Relaxed surfaces of GdScTeO6 (P321)

Miller indices refer to the conventional cell with roughly a = 8.8 Å, c = 5.1 Å. A slab's termination, or an adsorbate's site, needn't be the most stable one. Unless it was free, the lattice is the bulk crystal's, which may come from another functional.

A (10-11) slab with GdTe5O10 beyond the crystal's formula (Gd8O52Sc7Te12, net moment 55 μB), relaxed in r2SCAN:
79
Lattice="8.8784 0 0 4.4392 9.2451 0 0 0 29.6932" pbc="T T F"
O 7.884 1.805 7.864
Te 8.786 3.306 8.4
Te 3.646 1.218 8.591
O 7.375 4.416 8.837
O 5.292 0.463 8.909
O 4.036 8.199 8.909
O 7.081 9 9.041
Te 4.205 6.408 9.254
Gd 7.334 0.649 9.809
O 9.062 2.556 10.134
O 3.298 2.222 10.245
O 5.785 6.43 10.327
O 11.859 6.282 10.615
O 6.27 2.477 10.68
Sc 6.731 4.587 10.782
O 8.406 6.085 11.045
Gd 7.29 8.085 11.095
O 4.598 0.279 11.825
Te 4.734 2.284 11.838
Sc 1.38 2.492 11.795
O 4.836 4.229 11.754
O 1.306 0.31 11.895
O 7.488 0.019 12.099
O 10.253 4.468 12.33
O 7.542 4.304 12.617
Gd 3.365 5.627 12.755
O 3.109 2.48 12.913
Te 8.864 5.683 12.863
O 10.273 6.953 13.159
Te 0.057 0.065 13.346
O 7.565 7.05 13.274
O 9.055 2.004 13.425
O 4.671 7.399 13.356
O 5.718 2.003 13.452
Sc 10.232 9.019 13.461
Gd 7.315 3.155 14.564
O 7.526 0.106 14.681
O 8.899 5.025 14.666
O 5.857 9.222 14.715
Sc 6.271 7.126 14.847
O 3.087 4.902 15.013
O 5.857 5.031 14.978
O 8.899 9.227 15.027
Gd 2.876 1.853 15.129
O 10.157 3.005 16.241
Sc 10.232 5.233 16.232
O 4.616 3.003 16.269
Te 4.496 4.942 16.347
O 4.671 6.853 16.337
O 7.565 7.202 16.419
O 10.273 7.299 16.534
O 7.548 2.527 16.78
Te 8.864 8.569 16.83
Gd 12.244 8.626 16.938
O 3.103 0.703 17.076
O 5.814 0.539 17.363
O 3.049 4.989 17.594
O 5.745 4.698 17.798
O 0.397 0.778 17.939
Sc 5.819 2.516 17.899
Te 9.173 2.723 17.855
O 9.037 4.728 17.868
Gd 7.29 6.167 18.598
O 8.406 8.167 18.648
Sc 2.292 0.42 18.912
O 1.83 2.531 19.014
O 11.859 7.971 19.078
O 7.738 2.786 19.448
O 5.785 7.822 19.367
O 4.623 2.451 19.559
Gd 2.895 4.359 19.884
Te 4.205 7.845 20.439
O 7.081 5.252 20.652
O 9.731 4.545 20.784
O 4.036 6.054 20.784
O 2.936 0.591 20.857
Te 8.085 3.79 21.103
Te 4.347 1.701 21.294
O 3.445 3.202 21.829

A (10-11) slab with Gd3Te5O14 beyond the crystal's formula (Gd10O56Sc7Te12, net moment 69 μB), relaxed in r2SCAN:
85
Lattice="8.8784 0 0 4.4392 9.2451 0 0 0 29.6932" pbc="T T F"
O 4.68 1.419 7.006
Te 9.287 8.898 7.565
O 1.59 3.298 8.237
Te 8.709 2.727 8.378
O 10.944 9.002 8.388
Gd 3.655 2.518 8.709
O 7.662 4.149 8.908
O 8.13 9.195 9.011
O 4.622 4.453 9.091
Te 4.594 6.487 9.132
O 5.112 8.397 9.31
O 8.787 2.008 10.136
Gd 12.091 9.22 10.274
O 5.986 6.195 10.372
O 3.262 6.771 10.429
O 5.56 2.119 10.488
Sc 6.292 4.156 10.507
O 2.846 2.056 10.725
O 8.68 6.589 10.929
Gd 7.117 8.221 10.897
O 0.916 0.209 11.941
Sc 10.016 2.452 11.896
O 4.58 3.99 11.946
Te 4.324 2.087 12.008
O 4.279 0.178 12.102
O 10.143 4.507 12.108
O 7.466 4.329 12.174
O 11.63 9.111 12.392
Gd 3.223 5.714 12.601
Te 8.724 5.765 12.595
O 7.367 7.03 13.133
O 2.822 2.294 13.198
O 10.15 6.899 13.269
O 5.545 1.898 13.447
O 8.799 1.934 13.512
O 4.526 7.35 13.456
Te 13.169 9.236 13.538
Sc 9.983 8.914 13.738
Gd 7.079 3.282 14.323
O 8.659 5.007 14.396
O 2.925 5.005 14.805
Sc 6.246 7.126 14.847
O 5.718 9.18 14.806
O 7.364 0.003 14.888
O 5.718 5.073 14.888
O 4.22 0.001 15.297
Gd 2.64 1.726 15.371
Sc 9.983 5.338 15.955
O 4.36 3.073 16.181
O 9.984 3.109 16.247
Te 4.291 5.016 16.155
O 4.526 6.903 16.238
O 10.15 7.353 16.424
O 7.261 2.713 16.495
O 7.367 7.222 16.56
Te 8.724 8.488 17.098
Gd 12.101 8.539 17.092
O 2.752 5.141 17.301
O 3.027 0.678 17.519
O 5.704 0.501 17.585
O 8.719 4.829 17.591
O 9.02 1.017 17.747
Te 8.764 2.92 17.685
Sc 5.577 2.555 17.798
O 5.355 4.798 17.752
Gd 7.117 6.031 18.796
O 8.68 7.663 18.764
O 7.286 2.952 18.968
Sc 1.853 0.851 19.187
O 9.999 2.888 19.206
O 12.14 7.481 19.265
O 5.986 8.058 19.321
Gd 3.212 5.032 19.419
O 4.348 3 19.557
O 5.112 5.855 20.383
O 9.061 0.554 20.602
Te 4.594 7.765 20.561
O 8.13 5.057 20.682
O 3.222 0.858 20.785
Gd 8.094 2.489 20.984
Te 4.27 2.28 21.315
O 10.944 5.251 21.305
O 6.03 1.709 21.457
Te 9.287 5.354 22.128
O 9.12 3.588 22.687

A (10-11) slab with GdTe5O12 beyond the crystal's formula (Gd8O54Sc7Te12, net moment 55 μB), relaxed in r2SCAN:
81
Lattice="8.8784 0 0 4.4392 9.2451 0 0 0 29.6932" pbc="T T F"
O 7.318 1.435 8.176
Te 8.648 2.676 8.452
O 4.108 8.136 8.594
O 2.359 0.169 8.836
Te 3.805 1.276 8.764
O 7.64 4.141 8.959
O 4.641 4.583 9.081
Te 4.361 6.428 9.312
O 9.373 9.167 9.371
Gd 7.113 0.124 10.043
O 9.02 2.045 10.192
O 5.944 6.501 10.343
O 3.293 2.03 10.535
Sc 6.43 4.376 10.538
O 6.038 2.231 10.692
O 11.999 6.701 10.655
O 8.783 6.456 10.931
Gd 7.441 8.214 10.94
Sc 1.358 2.418 11.807
O 4.764 4.074 11.903
O 1.347 0.218 11.964
Te 4.673 2.175 12.019
O 4.626 0.25 12.078
O 10.303 4.467 12.168
O 7.566 4.392 12.279
O 11.917 9.195 12.258
Te 8.908 5.74 12.648
Gd 3.396 5.679 12.746
O 3.079 2.335 13.051
O 7.603 7.073 13.163
O 10.344 6.915 13.254
Te 0.118 0.015 13.415
O 9.047 1.962 13.418
O 4.727 7.365 13.432
O 5.74 1.986 13.56
Sc 10.264 8.941 13.696
Gd 7.376 3.266 14.417
O 8.893 5.023 14.461
O 7.6 0.062 14.774
Sc 6.424 7.126 14.847
O 5.919 9.203 14.777
O 3.161 4.945 14.92
O 5.919 5.049 14.916
O 8.893 9.229 15.232
Gd 2.936 1.741 15.276
Sc 10.264 5.312 15.998
O 10.179 3.021 16.133
O 4.608 3.045 16.275
Te 4.557 4.992 16.279
O 4.727 6.888 16.261
O 10.344 7.337 16.439
O 7.603 7.18 16.531
O 7.518 2.672 16.642
Gd 12.275 8.574 16.947
Te 8.908 8.513 17.045
O 3.127 0.615 17.414
O 3.039 5.057 17.436
O 5.864 0.54 17.525
O 9.065 4.757 17.615
Te 9.112 2.832 17.674
O 5.786 4.789 17.73
O 9.203 0.933 17.791
Sc 5.797 2.59 17.887
Gd 7.441 6.039 18.753
O 8.783 7.796 18.763
O 1.599 2.776 19.001
O 11.999 7.551 19.038
Sc 1.991 0.631 19.155
O 7.732 2.977 19.158
O 5.944 7.751 19.351
O 4.581 2.963 19.501
Gd 2.674 4.884 19.65
O 9.373 5.086 20.322
Te 4.361 7.825 20.381
O 9.08 0.425 20.612
O 3.201 0.866 20.734
Te 8.245 3.731 20.929
O 6.798 4.838 20.857
O 4.108 6.116 21.099
Te 4.208 2.332 21.241
O 2.879 3.572 21.517

A (10-11) slab with Gd3Te5O16 beyond the crystal's formula (Gd10O58Sc7Te12, net moment 69 μB), relaxed in r2SCAN:
87
Lattice="8.8784 0 0 4.4392 9.2451 0 0 0 29.6932" pbc="T T F"
O 4.74 1.231 7.058
Te 9.034 8.687 7.557
O 7.911 1.373 7.957
O 1.618 3.065 8.085
O 10.603 8.392 8.477
Gd 3.799 2.441 8.696
Te 8.806 2.753 8.692
O 7.731 4.208 8.863
O 7.943 9.177 9.011
O 4.676 4.435 9.081
Te 4.537 6.489 9.19
O 4.974 8.398 9.481
Gd 7.417 0.037 10.068
O 5.648 2.098 10.417
O 8.845 2.116 10.424
O 5.989 6.2 10.382
Sc 6.327 4.206 10.539
O 3.205 6.653 10.482
O 2.945 2.147 10.74
O 8.71 6.568 10.933
Gd 7.117 8.197 10.953
O 4.72 3.984 11.938
O 4.392 0.183 12.029
Te 4.435 2.086 11.989
Sc 1.289 2.473 12.044
O 1.204 0.289 12.109
O 7.538 4.368 12.191
O 10.237 4.525 12.15
O 11.796 9.171 12.287
Te 8.821 5.787 12.613
Gd 3.333 5.703 12.651
O 10.26 6.931 13.232
O 7.473 7.055 13.167
O 3.006 2.328 13.254
O 5.704 1.881 13.374
O 4.628 7.374 13.415
Te 8.823 0.013 13.515
O 8.902 1.959 13.602
Sc 10.094 8.93 13.685
Gd 7.143 3.335 14.296
O 8.77 5.026 14.422
O 5.726 5.092 14.8
Sc 6.304 7.126 14.847
O 11.857 9.208 14.827
O 2.978 5.045 14.866
O 5.726 9.16 14.894
O 8.77 9.226 15.271
Gd 2.703 1.672 15.397
Sc 10.094 5.322 16.008
O 4.463 3.048 16.091
Te 4.384 4.994 16.178
O 10.143 3.126 16.319
O 4.628 6.879 16.278
O 7.446 2.679 16.439
O 7.473 7.198 16.526
O 10.26 7.321 16.461
Gd 12.212 8.549 17.042
Te 8.821 8.465 17.08
O 2.918 5.081 17.407
O 5.798 0.482 17.543
O 3.099 0.639 17.502
Sc 5.729 2.534 17.649
O 5.644 4.718 17.584
Te 8.874 2.921 17.704
O 8.831 4.824 17.664
O 9.159 1.023 17.756
Gd 7.117 6.056 18.741
O 8.71 7.684 18.76
O 7.384 2.861 18.954
Sc 1.888 0.801 19.154
O 12.084 7.599 19.212
O 4.406 2.891 19.269
O 10.087 2.909 19.276
O 5.989 8.053 19.312
Gd 2.978 4.97 19.625
O 4.974 5.855 20.213
Te 4.537 7.764 20.503
O 9.115 0.573 20.612
O 7.943 5.075 20.683
O 3.292 0.799 20.83
Te 4.367 2.254 21.002
Gd 8.239 2.567 20.997
O 10.603 5.86 21.216
O 6.057 1.942 21.608
O 3.472 3.634 21.737
Te 9.034 5.565 22.136
O 9.179 3.776 22.635

A (10-11) slab with ScO2 beyond the crystal's formula (Gd9O56Sc10Te9, net moment 62.1 μB), relaxed in r2SCAN:
84
Lattice="8.8784 0 0 4.4392 9.2451 0 0 0 28.2057" pbc="T T F"
O 5.762 2.536 7.655
O 2.943 2.244 7.766
Sc 6.224 4.515 8.112
O 8.152 6.043 8.072
O 5.309 6.253 8.056
Gd 6.79 7.846 8.559
Te 4.426 2.092 8.927
O 4.33 0.155 8.955
O 1.091 0.38 9.039
Sc 1.44 2.452 9.1
O 10.266 4.491 9.135
O 4.569 4.028 9.273
O 11.867 8.804 9.441
O 7.505 4.194 9.626
Gd 3.48 5.947 9.644
Te 8.852 5.579 9.809
O 10.232 6.876 10.055
O 3.01 2.187 10.318
O 5.678 1.795 10.373
O 7.638 6.98 10.434
O 4.962 7.446 10.496
Sc 10.113 8.921 10.547
Te 8.839 0.064 10.584
O 8.877 1.981 10.623
Gd 7.079 3.106 11.575
O 8.972 4.925 11.603
O 1.371 0.018 11.942
O 7.454 0.04 11.928
O 3.178 5.123 11.918
O 5.985 5.126 12.002
Sc 6.42 7.217 12.062
O 8.878 9.186 12.284
Gd 2.842 1.748 12.484
O 4.692 3.054 13.201
Sc 10.267 5.242 13.155
Te 4.567 4.994 13.275
O 10.188 3.102 13.425
O 4.79 6.895 13.385
O 10.37 7.297 13.617
O 7.522 2.796 13.75
O 7.662 7.228 13.705
Te 9.003 8.551 14.103
Gd 12.344 8.551 14.103
O 3.223 0.63 14.5
O 3.083 5.061 14.456
O 5.931 0.561 14.589
O 9.229 0.963 14.821
O 5.749 4.755 14.781
Te 9.006 2.863 14.931
O 9.131 4.804 15.005
Sc 5.828 2.615 15.051
Gd 7.282 6.11 15.721
O 8.878 7.917 15.922
Sc 1.981 0.641 16.144
O 1.546 2.732 16.204
O 7.617 2.735 16.288
O 5.81 7.839 16.264
O 11.894 7.818 16.278
O 4.533 2.933 16.603
Gd 2.64 4.752 16.631
O 4.438 5.877 17.583
Te 4.4 7.794 17.621
O 0.523 0.412 17.709
Sc 10.113 8.182 17.659
O 3.199 0.878 17.772
O 10.117 6.063 17.833
O 7.449 5.671 17.887
O 5.793 0.982 18.15
Te 4.412 2.278 18.397
Gd 7.919 1.91 18.561
O 3.066 3.663 18.58
O 11.867 8.299 18.765
O 9.008 3.83 18.933
O 5.827 3.367 19.071
Sc 5.879 5.405 19.106
O 5.53 7.478 19.166
Te 8.865 5.766 19.279
O 8.769 7.703 19.251
Gd 2.351 0.012 19.647
O 0.87 1.605 20.149
O 3.713 1.815 20.134
Sc 1.785 3.342 20.094
O 7.382 5.614 20.44
O 10.201 5.322 20.551

A (10-11) slab with ScTe4O8 beyond the crystal's formula (Gd8O56Sc9Te12, net moment 55 μB), relaxed in r2SCAN:
85
Lattice="8.8784 0 0 4.4392 9.2451 0 0 0 29.7312" pbc="T T F"
Te 8.691 7.837 7.743
O 9.636 6.251 8.028
O 7.135 1.628 8.257
O 7.077 7.584 8.625
Te 8.702 2.627 8.666
Te 4.426 6.553 9.195
O 4.26 8.364 9.216
O 9.392 8.739 9.216
O 7.861 4.215 9.328
O 10.385 3.467 9.564
Sc 9.928 5.347 9.831
Gd 6.899 0.27 10.123
O 8.737 1.718 10.323
O 11.783 6.241 10.314
O 3.179 1.646 10.64
O 5.646 6.255 10.609
O 5.979 2.277 10.745
Sc 6.445 4.31 10.812
Gd 7.407 8.355 10.873
O 8.691 6.438 11.032
Sc 1.414 2.363 11.541
O 4.56 4.003 11.776
Te 4.496 2.075 11.939
O 4.766 0.127 11.967
O 1.355 0.172 11.994
O 10.204 4.587 12.034
O 11.916 9.074 12.289
O 7.505 4.431 12.455
Gd 3.423 5.701 12.724
Te 8.859 5.766 12.83
O 2.982 2.308 13.084
O 7.596 7.111 13.24
O 9.005 1.977 13.33
O 10.342 6.896 13.31
Te 0.119 0.058 13.426
O 5.628 1.965 13.491
O 4.693 7.379 13.479
Sc 10.293 8.978 13.675
Gd 7.318 3.125 14.454
O 8.899 4.957 14.547
O 7.595 0.148 14.823
O 5.892 9.232 14.816
O 3.156 4.859 14.908
O 5.892 5.02 14.915
Sc 6.322 7.126 14.866
O 4.46 0.051 15.185
Gd 2.879 1.883 15.277
Sc 10.293 5.275 16.056
O 10.067 3.042 16.24
Te 4.558 4.95 16.305
O 4.693 6.874 16.252
O 4.566 3.03 16.402
O 10.342 7.356 16.421
O 7.596 7.142 16.492
O 7.422 2.699 16.647
Te 8.859 8.486 16.901
Gd 12.301 8.552 17.007
O 3.066 0.576 17.277
O 3.037 5.179 17.442
O 5.765 0.421 17.697
O 5.794 4.835 17.737
Te 8.936 2.932 17.792
O 9.205 4.88 17.765
O 9 1.004 17.955
Sc 5.853 2.644 18.191
O 8.691 7.814 18.699
Sc 2.006 0.697 18.919
Gd 7.407 5.898 18.858
O 1.54 2.731 18.986
O 7.618 3.361 19.091
O 5.646 7.998 19.122
O 4.298 3.289 19.408
O 11.783 8.011 19.417
Gd 2.46 4.737 19.608
Sc 9.928 8.905 19.901
O 5.946 1.54 20.167
O 3.421 0.792 20.404
O 9.392 5.513 20.516
O 4.26 5.888 20.515
Te 4.426 7.699 20.536
Te 4.263 2.381 21.066
O 7.077 6.668 21.107
O 2.696 3.379 21.475
O 9.636 8.001 21.703
Te 8.691 6.416 21.988
